Relaxed structures from a DFT study of these cases:
- MoO2Cl2 adsorbed on a full inhibitor layer of ethanol (bound by EtOH → C2H5O* + ½ H2; 5.7 per nm²) on bare Ru(0001)
- the reaction [C2H5O]* + MoO2Cl2 → Cl* + [C2H5O]MoO2Cl at a full inhibitor layer of ethanol (bound by EtOH → C2H5O* + ½ H2; 5.7 per nm²) on bare Ru(0001)
- the reaction MoO2Cl2 → MoO2Cl* + Cl* at a full inhibitor layer of ethanol (bound by EtOH → C2H5O* + ½ H2; 5.7 per nm²) on bare Ru(0001)
- MoO2Cl2 adsorbed on a full inhibitor layer of ethanol (bound by EtOH → C2H5O* + ½ H2; 5.7 per nm²), less one molecule per cell, on bare Ru(0001)
- the reaction MoO2Cl2 → MoOCl2* + O* at a full inhibitor layer of ethanol (bound by EtOH → C2H5O* + ½ H2; 5.7 per nm²), less one molecule per cell, on bare Ru(0001)
- the reaction MoO2Cl2 → MoO2Cl2* (between the inhibitors) at a full inhibitor layer of ethanol (bound by EtOH → C2H5O* + ½ H2; 5.7 per nm²), less one molecule per cell, on bare Ru(0001)
- the reaction MoO2Cl2 → MoO2Cl* + Cl* at a full inhibitor layer of ethanol (bound by EtOH → C2H5O* + ½ H2; 5.7 per nm²), less one molecule per cell, on bare Ru(0001)
- the reaction [C2H5O]* + MoO2Cl2 → Cl* + [C2H5O]MoO2Cl* at a full inhibitor layer of ethanol (bound by EtOH → C2H5O* + ½ H2; 5.7 per nm²), less one molecule per cell, on bare Ru(0001)

They can include metastable forms and reference structures, such as a clean host or a free molecule. Learned potentials proposed many of the starting structures, and made any amorphous part.

A slab (C16Cl2H40MoO10Ru100), relaxed in r2SCAN+rVV10 with the first 50 atoms held:
169
Lattice="13.485 0 0 -6.7425 11.6784 0 0 0 27.5" pbc="T T F"
Ru 0 1.557 6
Ru 2.697 1.557 6
Ru 5.394 1.557 6
Ru 8.091 1.557 6
Ru 10.788 1.557 6
Ru -1.349 3.893 6
Ru 1.348 3.893 6
Ru 4.045 3.893 6
Ru 6.742 3.893 6
Ru 9.439 3.893 6
Ru -2.697 6.229 6
Ru 0 6.229 6
Ru 2.697 6.229 6
Ru 5.394 6.229 6
Ru 8.091 6.229 6
Ru -4.046 8.564 6
Ru -1.349 8.564 6
Ru 1.348 8.564 6
Ru 4.045 8.564 6
Ru 6.742 8.564 6
Ru -5.394 10.9 6
Ru -2.697 10.9 6
Ru 0 10.9 6
Ru 2.697 10.9 6
Ru 5.394 10.9 6
Ru 1.348 0.779 8.126
Ru 4.045 0.779 8.126
Ru 6.742 0.779 8.126
Ru 9.439 0.779 8.126
Ru 12.136 0.779 8.126
Ru 0 3.114 8.126
Ru 2.697 3.114 8.126
Ru 5.394 3.114 8.126
Ru 8.091 3.114 8.126
Ru 10.788 3.114 8.126
Ru -1.349 5.45 8.126
Ru 1.348 5.45 8.126
Ru 4.045 5.45 8.126
Ru 6.742 5.45 8.126
Ru 9.439 5.45 8.126
Ru -2.697 7.786 8.126
Ru 0 7.786 8.126
Ru 2.697 7.786 8.126
Ru 5.394 7.786 8.126
Ru 8.091 7.786 8.126
Ru -4.046 10.121 8.126
Ru -1.349 10.121 8.126
Ru 1.348 10.121 8.126
Ru 4.045 10.121 8.126
Ru 6.742 10.121 8.126
Ru 2.671 1.538 10.238
Ru 5.405 1.555 10.241
Ru 10.775 1.552 10.238
Ru 4.063 3.912 10.237
Ru 6.746 3.882 10.242
Ru 9.438 3.897 10.246
Ru 2.701 6.221 10.209
Ru 8.103 6.239 10.238
Ru -4.051 8.546 10.247
Ru -1.35 8.57 10.24
Ru 6.749 8.561 10.222
Ru -2.695 10.906 10.246
Ru 0.002 1.563 10.26
Ru 8.088 1.566 10.251
Ru -1.34 3.887 10.261
Ru 1.332 3.898 10.272
Ru -2.688 6.225 10.264
Ru 0.022 6.231 10.274
Ru 5.382 6.226 10.257
Ru 1.367 8.559 10.293
Ru 4.011 8.56 10.277
Ru -5.399 10.911 10.272
Ru -0.006 10.895 10.267
Ru 2.697 10.888 10.265
Ru 5.392 10.899 10.271
Ru 4.064 0.823 12.285
Ru 6.746 0.795 12.28
Ru 9.411 0.809 12.28
Ru 12.115 0.812 12.288
Ru 2.754 3.065 12.262
Ru 5.343 3.104 12.308
Ru 8.122 3.148 12.319
Ru 10.795 3.075 12.306
Ru 4.137 5.409 12.326
Ru 6.732 5.405 12.289
Ru 9.422 5.428 12.304
Ru -1.375 5.493 12.284
Ru -2.717 7.814 12.3
Ru -0.048 7.798 12.345
Ru 5.458 7.804 12.284
Ru 8.026 7.787 12.318
Ru -4.01 10.104 12.284
Ru -1.396 10.12 12.299
Ru 6.749 10.1 12.276
Ru 4.062 10.152 12.341
Ru 1.35 0.755 12.369
Ru 1.279 5.39 12.374
Ru 1.32 10.206 12.363
Ru -0.026 3.164 12.452
Ru 2.715 7.778 12.48
O 2.769 6.071 13.529
O -2.771 9.29 13.848
O 4.075 2.347 13.871
O 12.025 2.302 13.874
O 8.204 4.66 13.888
O 0.454 4.466 14.049
O 6.678 8.14 13.97
O 1.477 0.818 14.342
H 9.124 0.518 14.487
H 6.575 0.955 14.549
O 1.304 10.443 14.542
Mo 2.232 8.676 14.664
H 2.363 4.31 14.805
Cl -0.023 7.74 14.778
Cl 4.258 10.061 14.778
H -5.775 10.559 14.867
H 13.165 0.066 15.03
C 1.345 4.057 15.103
H -3.045 5.685 15.096
H 6.744 6.406 15.088
H 1.287 2.967 15.179
H 5.828 3.812 15.198
H 5.234 7.317 15.189
C 6.324 7.416 15.161
C -5.979 11.605 15.16
C 1.669 11.666 15.159
C 4.19 2.443 15.293
C -1.423 2.577 15.276
C 8.59 4.594 15.263
C -2.958 9.233 15.265
C 7.218 0.855 15.443
H 9.102 3.642 15.42
H -1.567 3.655 15.395
H 4.273 4.615 15.429
H 9.027 6.696 15.392
H -4.033 9.28 15.461
H -2.587 11.32 15.492
H 4.781 1.593 15.637
H -0.423 2.326 15.633
C 9.494 5.743 15.644
H -2.577 8.272 15.619
H 7.537 1.861 15.725
H 10.032 2.001 15.687
H 3.187 2.335 15.714
C 4.86 3.735 15.701
H -1.157 10.281 15.686
O 2.855 7.637 15.847
H 7.68 4.596 15.874
C -2.221 10.377 15.904
H 11.216 0.722 15.975
C 11.037 1.794 16.051
H 2.227 11.452 16.076
H 6.605 0.436 16.24
H 1.218 5.814 16.343
C 1.023 4.745 16.41
C 6.796 8.127 16.407
H 7.878 8.269 16.412
H 6.315 9.102 16.49
C 1.14 0.138 16.617
H -0.017 4.592 16.704
H 9.701 5.724 16.718
H 5.019 3.749 16.784
H -4.541 11.622 16.774
H 0.936 1.167 16.924
H -2.366 10.382 16.988
H 11.088 2.083 17.104
H 1.665 4.332 17.193
H 6.525 7.536 17.286
H -6.178 11.148 17.262

A slab (C16Cl2H40MoO10Ru100, net moment 0.5 μB), relaxed in r2SCAN+rVV10 with the first 50 atoms held:
169
Lattice="13.485 0 0 -6.7425 11.6784 0 0 0 27.5" pbc="T T F"
Ru 0 1.557 6
Ru 2.697 1.557 6
Ru 5.394 1.557 6
Ru 8.091 1.557 6
Ru 10.788 1.557 6
Ru -1.349 3.893 6
Ru 1.348 3.893 6
Ru 4.045 3.893 6
Ru 6.742 3.893 6
Ru 9.439 3.893 6
Ru -2.697 6.229 6
Ru 0 6.229 6
Ru 2.697 6.229 6
Ru 5.394 6.229 6
Ru 8.091 6.229 6
Ru -4.046 8.564 6
Ru -1.349 8.564 6
Ru 1.348 8.564 6
Ru 4.045 8.564 6
Ru 6.742 8.564 6
Ru -5.394 10.9 6
Ru -2.697 10.9 6
Ru 0 10.9 6
Ru 2.697 10.9 6
Ru 5.394 10.9 6
Ru 1.348 0.779 8.126
Ru 4.045 0.779 8.126
Ru 6.742 0.779 8.126
Ru 9.439 0.779 8.126
Ru 12.136 0.779 8.126
Ru 0 3.114 8.126
Ru 2.697 3.114 8.126
Ru 5.394 3.114 8.126
Ru 8.091 3.114 8.126
Ru 10.788 3.114 8.126
Ru -1.349 5.45 8.126
Ru 1.348 5.45 8.126
Ru 4.045 5.45 8.126
Ru 6.742 5.45 8.126
Ru 9.439 5.45 8.126
Ru -2.697 7.786 8.126
Ru 0 7.786 8.126
Ru 2.697 7.786 8.126
Ru 5.394 7.786 8.126
Ru 8.091 7.786 8.126
Ru -4.046 10.121 8.126
Ru -1.349 10.121 8.126
Ru 1.348 10.121 8.126
Ru 4.045 10.121 8.126
Ru 6.742 10.121 8.126
Ru 2.69 1.545 10.241
Ru 5.409 1.548 10.246
Ru 10.788 1.56 10.228
Ru 4.056 3.907 10.241
Ru 6.742 3.886 10.24
Ru 9.453 3.903 10.245
Ru 2.708 6.217 10.21
Ru 8.107 6.235 10.248
Ru -1.35 8.568 10.239
Ru 6.746 8.56 10.233
Ru -5.384 10.898 10.242
Ru -2.697 10.908 10.249
Ru 0 1.552 10.267
Ru 8.082 1.551 10.256
Ru -1.355 3.889 10.252
Ru 1.351 3.89 10.261
Ru -2.685 6.229 10.286
Ru 0.018 6.234 10.263
Ru 5.384 6.222 10.264
Ru -4.053 8.545 10.255
Ru 4.019 8.549 10.276
Ru 1.368 8.557 10.295
Ru -0.005 10.898 10.263
Ru 2.693 10.896 10.278
Ru 5.391 10.903 10.257
Ru 1.319 0.749 12.308
Ru 4.059 0.814 12.304
Ru 6.762 0.792 12.285
Ru 9.439 0.812 12.292
Ru 2.738 3.048 12.293
Ru 5.347 3.095 12.307
Ru 8.067 3.147 12.305
Ru 10.785 3.091 12.291
Ru 0.034 3.167 12.311
Ru -1.331 5.429 12.3
Ru 4.117 5.41 12.333
Ru 6.739 5.402 12.291
Ru 9.422 5.419 12.313
Ru -2.722 7.809 12.301
Ru -0.047 7.804 12.335
Ru 5.463 7.807 12.295
Ru 8.018 7.797 12.338
Ru -3.991 10.094 12.296
Ru -1.391 10.129 12.291
Ru 4.041 10.095 12.331
Ru 6.772 10.144 12.266
Ru 12.145 0.79 12.381
Ru 1.281 5.383 12.355
Ru 2.719 7.776 12.438
Ru 1.32 10.186 12.366
O 2.736 6.089 13.54
O 10.728 1.629 13.829
O 4.089 2.359 13.893
O 0.13 4.571 13.949
O 8.18 4.66 13.89
O -2.778 9.355 13.882
O -6.653 11.613 13.857
O 6.623 8.057 14.021
O 1.255 10.353 14.538
Mo 2.194 8.624 14.721
Cl -0.098 7.692 14.753
Cl 4.183 10.016 14.767
H -0.744 10.358 14.926
H -3.79 11.422 15.043
H 6.822 0.237 15.104
H 5.392 4.39 15.075
H -3.149 5.815 15.11
H 6.663 6.3 15.107
H 1.687 1.475 15.235
H 5.139 7.183 15.153
C 6.229 7.302 15.171
H 8.546 1.845 15.283
C 10.695 1.772 15.254
C 4.37 2.517 15.284
C 0.706 4.591 15.267
C 8.523 4.674 15.278
H 8.882 6.793 15.288
C -3.114 9.408 15.267
C 0.162 10.837 15.303
C -6.452 11.536 15.264
H 1.363 3.72 15.356
H 3.671 4.563 15.426
H 1.328 5.485 15.355
H -4.082 8.907 15.382
H 5.28 1.942 15.501
H 10.914 2.819 15.479
H 9.07 3.76 15.502
H -5.747 10.723 15.454
H 9.246 0.267 15.639
H 0.037 1.954 15.605
C 4.56 3.97 15.648
C 9.37 5.877 15.62
H 11.493 1.155 15.675
H 6.087 11.256 15.734
C 0.786 1.182 15.779
C 9.363 1.335 15.8
H -2.362 8.835 15.82
C -3.204 10.837 15.755
H -2.229 11.31 15.836
H 3.547 2.074 15.853
H 7.594 4.655 15.861
O 2.713 7.614 15.976
H -1.006 5.468 16.218
H -0.975 3.699 16.303
C -0.36 4.597 16.334
C 6.632 7.995 16.455
H 7.707 8.178 16.497
H 6.111 8.947 16.551
H 4.783 4.064 16.715
H 9.538 5.933 16.7
H -3.69 10.877 16.733
H 1.006 1.138 16.849
C 0.345 10.552 16.78
H 9.301 1.554 16.87
H 0.36 9.475 16.965
H 1.272 10.982 17.158
H 0.115 4.651 17.318
H 6.358 7.368 17.308
H -0.485 10.979 17.347

A slab (C16Cl2H40MoO10Ru100), relaxed in r2SCAN+rVV10 with the first 50 atoms held:
169
Lattice="13.485 0 0 -6.7425 11.6784 0 0 0 27.5" pbc="T T F"
Ru 0 1.557 6
Ru 2.697 1.557 6
Ru 5.394 1.557 6
Ru 8.091 1.557 6
Ru 10.788 1.557 6
Ru -1.349 3.893 6
Ru 1.348 3.893 6
Ru 4.045 3.893 6
Ru 6.742 3.893 6
Ru 9.439 3.893 6
Ru -2.697 6.229 6
Ru 0 6.229 6
Ru 2.697 6.229 6
Ru 5.394 6.229 6
Ru 8.091 6.229 6
Ru -4.046 8.564 6
Ru -1.349 8.564 6
Ru 1.348 8.564 6
Ru 4.045 8.564 6
Ru 6.742 8.564 6
Ru -5.394 10.9 6
Ru -2.697 10.9 6
Ru 0 10.9 6
Ru 2.697 10.9 6
Ru 5.394 10.9 6
Ru 1.348 0.779 8.126
Ru 4.045 0.779 8.126
Ru 6.742 0.779 8.126
Ru 9.439 0.779 8.126
Ru 12.136 0.779 8.126
Ru 0 3.114 8.126
Ru 2.697 3.114 8.126
Ru 5.394 3.114 8.126
Ru 8.091 3.114 8.126
Ru 10.788 3.114 8.126
Ru -1.349 5.45 8.126
Ru 1.348 5.45 8.126
Ru 4.045 5.45 8.126
Ru 6.742 5.45 8.126
Ru 9.439 5.45 8.126
Ru -2.697 7.786 8.126
Ru 0 7.786 8.126
Ru 2.697 7.786 8.126
Ru 5.394 7.786 8.126
Ru 8.091 7.786 8.126
Ru -4.046 10.121 8.126
Ru -1.349 10.121 8.126
Ru 1.348 10.121 8.126
Ru 4.045 10.121 8.126
Ru 6.742 10.121 8.126
Ru 0.019 1.558 10.241
Ru 2.689 1.556 10.239
Ru 8.081 1.569 10.236
Ru 10.791 1.553 10.244
Ru 6.729 3.885 10.248
Ru 9.441 3.887 10.235
Ru -0.01 6.228 10.24
Ru 1.348 8.572 10.235
Ru -5.387 10.91 10.246
Ru -2.695 10.904 10.243
Ru -0.01 10.891 10.239
Ru 2.717 10.885 10.238
Ru 5.38 1.566 10.264
Ru -1.347 3.895 10.262
Ru 1.348 3.902 10.281
Ru 4.048 3.884 10.267
Ru -2.708 6.231 10.279
Ru 2.693 6.225 10.253
Ru 5.395 6.237 10.255
Ru 8.102 6.24 10.272
Ru -4.054 8.556 10.27
Ru -1.353 8.563 10.25
Ru 4.044 8.57 10.273
Ru 6.741 8.562 10.263
Ru 5.386 10.895 10.266
Ru 1.331 0.738 12.346
Ru 6.781 0.739 12.289
Ru 4.045 0.807 12.302
Ru 9.395 0.752 12.271
Ru 12.129 0.823 12.274
Ru -0.009 3.088 12.304
Ru 2.698 3.094 12.314
Ru 8.097 3.116 12.265
Ru 10.802 3.075 12.325
Ru 6.714 5.434 12.283
Ru -1.318 5.454 12.339
Ru 1.35 5.479 12.311
Ru 4.029 5.482 12.293
Ru 0.059 7.798 12.277
Ru 2.661 7.767 12.298
Ru 5.385 7.774 12.286
Ru 8.063 7.776 12.339
Ru -1.35 10.14 12.275
Ru 6.75 10.12 12.288
Ru -4.019 10.155 12.267
Ru 1.33 10.174 12.287
Ru 5.381 3.129 12.445
Ru 9.418 5.446 12.399
Ru -2.688 7.89 12.377
Ru 4.065 10.096 12.374
O 1.386 11.664 13.84
O 3.922 2.206 13.887
O -1.246 2.298 13.858
O 6.42 4.195 13.937
O 1.279 7.096 13.87
H 7.297 10.178 14.237
O 1.253 0.473 14.319
Cl 9.408 3.886 14.35
O 3.972 10.141 14.347
O -1.357 5.506 14.406
O -2.401 8.136 14.527
Mo -2.95 6.276 14.638
Cl 7.942 7.611 14.719
H 6.095 11.421 14.718
H 4.143 5.314 14.751
H 3.725 8.15 14.845
H -3.606 9.781 14.793
H -1.221 10.518 14.805
C -6.328 11.162 14.811
H 5.434 6.53 14.977
H 5.375 8.765 14.984
C 4.315 9.037 15.14
H 1.822 2.978 15.246
C 0.977 7.388 15.241
H 3.216 0.897 15.286
C 3.659 1.894 15.266
C -1.127 2.372 15.286
C 6.074 4.509 15.277
H -0.103 7.533 15.317
C 1.412 11.604 15.271
H 6.418 1.152 15.436
C 5.027 5.592 15.352
C -2.845 9.22 15.358
H -0.13 1.995 15.531
H 1.472 8.334 15.489
H 11.239 0.551 15.559
H 7.932 2.046 15.591
H -1.181 3.43 15.56
H 0.934 10.667 15.57
H 2.457 11.558 15.575
C -1.68 10.099 15.714
C 7.429 1.113 15.848
H 4.616 1.874 15.795
H 5.733 3.589 15.762
H 6.993 4.84 15.777
H 0.949 5.335 15.829
H 10.308 2.019 15.882
C 2.708 2.888 15.879
C 11.29 1.558 15.979
H 3.16 3.871 15.99
H 2.503 6.15 16.115
C 1.421 6.268 16.144
H -3.329 8.791 16.239
O -3.494 6.092 16.255
H -0.922 9.54 16.265
C -6 10.836 16.259
H -2.017 10.936 16.33
H 4.694 5.744 16.383
H -4.934 10.644 16.378
C 4.078 9.334 16.611
H 6.938 9.954 16.595
H 3.018 9.507 16.808
H 0.472 0.007 16.892
H 7.368 1.036 16.936
H 2.394 2.538 16.866
H 4.631 10.221 16.923
H 11.522 1.48 17.045
H 1.122 6.478 17.174
H 4.408 8.49 17.223

A slab (C14ClH35O7Ru100), relaxed in r2SCAN+rVV10 with the first 50 atoms held:
157
Lattice="13.485 0 0 -6.7425 11.6784 0 0 0 27.5" pbc="T T F"
Ru 0 1.557 6
Ru 2.697 1.557 6
Ru 5.394 1.557 6
Ru 8.091 1.557 6
Ru 10.788 1.557 6
Ru -1.349 3.893 6
Ru 1.348 3.893 6
Ru 4.045 3.893 6
Ru 6.742 3.893 6
Ru 9.439 3.893 6
Ru -2.697 6.229 6
Ru 0 6.229 6
Ru 2.697 6.229 6
Ru 5.394 6.229 6
Ru 8.091 6.229 6
Ru -4.046 8.564 6
Ru -1.349 8.564 6
Ru 1.348 8.564 6
Ru 4.045 8.564 6
Ru 6.742 8.564 6
Ru -5.394 10.9 6
Ru -2.697 10.9 6
Ru 0 10.9 6
Ru 2.697 10.9 6
Ru 5.394 10.9 6
Ru 1.348 0.779 8.126
Ru 4.045 0.779 8.126
Ru 6.742 0.779 8.126
Ru 9.439 0.779 8.126
Ru 12.136 0.779 8.126
Ru 0 3.114 8.126
Ru 2.697 3.114 8.126
Ru 5.394 3.114 8.126
Ru 8.091 3.114 8.126
Ru 10.788 3.114 8.126
Ru -1.349 5.45 8.126
Ru 1.348 5.45 8.126
Ru 4.045 5.45 8.126
Ru 6.742 5.45 8.126
Ru 9.439 5.45 8.126
Ru -2.697 7.786 8.126
Ru 0 7.786 8.126
Ru 2.697 7.786 8.126
Ru 5.394 7.786 8.126
Ru 8.091 7.786 8.126
Ru -4.046 10.121 8.126
Ru -1.349 10.121 8.126
Ru 1.348 10.121 8.126
Ru 4.045 10.121 8.126
Ru 6.742 10.121 8.126
Ru 0.014 1.554 10.245
Ru 2.688 1.554 10.243
Ru 6.744 3.885 10.236
Ru -2.686 6.227 10.246
Ru -0.009 6.227 10.245
Ru 2.699 6.224 10.244
Ru 1.35 8.558 10.232
Ru -5.386 10.908 10.244
Ru -0.015 10.886 10.235
Ru 2.716 10.89 10.239
Ru 5.387 1.568 10.273
Ru 8.093 1.576 10.255
Ru 10.782 1.554 10.253
Ru -1.348 3.902 10.251
Ru 1.352 3.896 10.293
Ru 4.056 3.888 10.259
Ru 9.438 3.879 10.281
Ru 5.393 6.236 10.26
Ru 8.083 6.234 10.252
Ru -4.049 8.565 10.255
Ru -1.348 8.569 10.261
Ru 4.047 8.572 10.273
Ru 6.74 8.56 10.264
Ru -2.689 10.897 10.252
Ru 5.386 10.894 10.269
Ru 1.336 0.731 12.343
Ru 6.774 0.706 12.302
Ru 4.05 0.784 12.309
Ru 9.4 0.77 12.3
Ru 12.122 0.82 12.284
Ru -0.037 3.114 12.306
Ru 2.731 3.104 12.307
Ru 8.084 3.133 12.327
Ru 10.819 3.094 12.318
Ru 6.72 5.441 12.294
Ru -1.345 5.453 12.29
Ru 1.345 5.469 12.321
Ru 4.035 5.48 12.289
Ru 9.477 5.466 12.292
Ru 5.4 7.749 12.297
Ru -2.692 7.795 12.316
Ru 0.038 7.779 12.304
Ru 2.668 7.753 12.3
Ru 8.1 7.762 12.314
Ru -4.004 10.14 12.275
Ru -1.372 10.115 12.297
Ru 6.769 10.111 12.292
Ru 1.337 10.169 12.272
Ru 5.385 3.121 12.436
Ru 4.071 10.092 12.383
O 3.968 2.241 13.866
O -1.311 2.338 13.856
O 6.839 4.006 13.853
O 1.316 7.12 13.88
O 1.312 11.583 13.855
H 7.265 10.192 14.146
O 1.303 0.478 14.329
Cl 9.414 6.998 14.288
O 4.043 10.088 14.368
H 5.553 8.751 14.841
H 3.92 8.088 14.882
C -6.158 11.109 14.859
C 4.505 8.997 15.114
H 6.276 11.369 15.061
H 6.282 6.315 15.179
C 1.128 11.26 15.233
C 3.812 2.121 15.286
C -1.31 2.402 15.28
H 1.774 2.765 15.299
C 6.941 4.268 15.259
C 1.145 7.477 15.255
H 0.39 10.45 15.285
H 10.047 2.391 15.438
H 4.978 5.138 15.394
H 0.071 7.585 15.442
H 1.619 8.454 15.404
H 10.779 0.776 15.472
H 3.572 1.076 15.501
H 2.955 4.069 15.501
H 7.985 4.534 15.461
H 6.44 1.126 15.553
H -0.426 1.859 15.632
H -1.206 3.456 15.564
H 2.089 10.893 15.604
C 6.007 5.379 15.673
C 10.893 1.81 15.813
H 4.77 2.373 15.752
C 2.721 3.039 15.768
H 6.711 3.341 15.788
H -4.462 10.194 15.814
H 8.108 1.596 15.937
C 7.382 0.787 15.991
H 1.254 5.469 15.995
H 2.813 6.314 15.953
C -5.468 10.528 16.081
C 1.746 6.429 16.156
H 7.459 9.679 16.481
C 4.423 9.294 16.602
H 6.052 5.521 16.757
H 4.988 10.196 16.847
H 10.882 1.829 16.906
H 2.616 2.973 16.855
H 3.386 9.448 16.91
H -5.388 11.296 16.855
H 7.21 0.537 17.041
H 1.622 6.716 17.203
H 4.831 8.46 17.179

A molecule (C2ClH5MoO3), relaxed in r2SCAN+rVV10:
12
C2ClH5MoO3
C -0.691 1.713 -0.289
C -0.486 0.337 -0.875
O 0.701 -0.253 -0.327
H -0.844 1.655 0.789
H -1.573 2.174 -0.736
H 0.172 2.348 -0.49
H -1.34 -0.316 -0.671
H -0.331 0.38 -1.955
Mo 0.989 -1.593 0.913
O -0.478 -1.951 1.662
O 2.07 -1.048 2.086
Cl 1.811 -3.447 -0.106
